Relaxed structures: In0.5Al0.5As/In0.625Ga0.375As on InP(001)

Each layer is strained to the substrate's lattice, and an alloy is one quasirandom cell.

A superlattice of the two layers (Al12As48Ga7In29), relaxed in r2SCAN:
96
Lattice="8.3226 0 0 0 8.3226 0 0 0 35.4515" pbc="T T T"
Al 4.171 4.178 0.737
Al 8.312 4.177 0.729
Al 4.172 8.306 0.742
In 8.307 8.305 0.733
As 2.08 4.163 2.037
As 6.241 4.255 2.102
As 2.188 0.003 2.15
As 6.13 8.231 2.216
In 6.209 2.117 3.642
Al 6.211 6.207 3.613
In 2.121 2.12 3.66
In 2.118 6.207 3.657
As 8.207 6.239 5.026
As 4.288 6.127 5.142
As 8.322 2.078 5.156
As 4.17 2.186 5.272
Al 4.199 4.196 6.655
In 8.282 4.199 6.656
In 4.202 8.282 6.653
In 8.28 8.28 6.655
As 2.187 4.278 8.055
As 6.13 4.164 8.175
As 2.08 8.216 8.168
As 6.24 0.001 8.289
In 2.118 2.118 9.559
Al 6.211 2.113 9.567
Al 2.114 6.211 9.553
Al 6.212 6.213 9.56
As 0 6.129 10.846
As 8.216 2.186 10.963
As 4.165 6.241 10.957
As 4.277 2.08 11.074
Al 4.195 4.195 12.359
Al 8.287 4.196 12.353
Al 4.197 8.287 12.366
In 8.283 8.283 12.361
As 2.08 4.168 13.624
As 2.188 8.321 13.741
As 6.24 4.283 13.756
As 6.126 8.207 13.873
In 2.121 2.122 15.246
In 6.21 2.119 15.257
In 2.117 6.205 15.26
Al 6.21 6.206 15.294
As 8.235 6.24 16.673
As 0.01 2.079 16.755
As 4.252 6.135 16.79
As 4.159 2.184 16.869
Ga 4.176 4.179 18.278
In 8.318 4.183 18.282
In 4.169 8.301 18.29
In 8.313 8.298 18.283
As 2.194 4.184 19.729
As 6.137 4.165 19.733
As 2.078 8.306 19.85
As 6.244 8.318 19.854
In 6.205 2.12 21.345
In 2.123 2.122 21.351
In 2.123 6.204 21.388
In 6.204 6.202 21.355
As 8.311 2.19 22.869
As 8.304 6.134 22.885
As 4.18 2.08 22.984
As 4.186 6.243 23
Ga 4.201 0.003 24.344
In 8.279 0.004 24.324
Ga 4.19 4.158 24.332
Ga 8.28 4.158 24.317
As 2.072 4.16 25.59
As 2.182 0.001 25.696
As 6.234 4.159 25.759
As 6.136 0.001 25.866
In 2.112 2.117 27.19
Ga 6.202 2.115 27.191
In 2.112 6.205 27.19
Ga 6.202 6.207 27.192
As 8.221 2.079 28.578
As 8.222 6.243 28.582
As 4.257 2.183 28.692
As 4.256 6.139 28.696
Ga 4.209 4.158 30.143
In 8.293 4.159 30.146
In 4.197 0.003 30.156
In 8.283 0.003 30.151
As 2.196 4.149 31.557
As 6.14 4.157 31.632
As 2.078 0.012 31.678
As 6.242 0.004 31.754
In 2.126 2.119 33.224
In 2.123 6.204 33.181
In 6.204 6.203 33.236
In 6.205 2.119 33.25
As 0.016 6.127 34.721
As 0.001 2.191 34.76
As 4.147 6.242 34.842
As 4.168 2.081 34.881
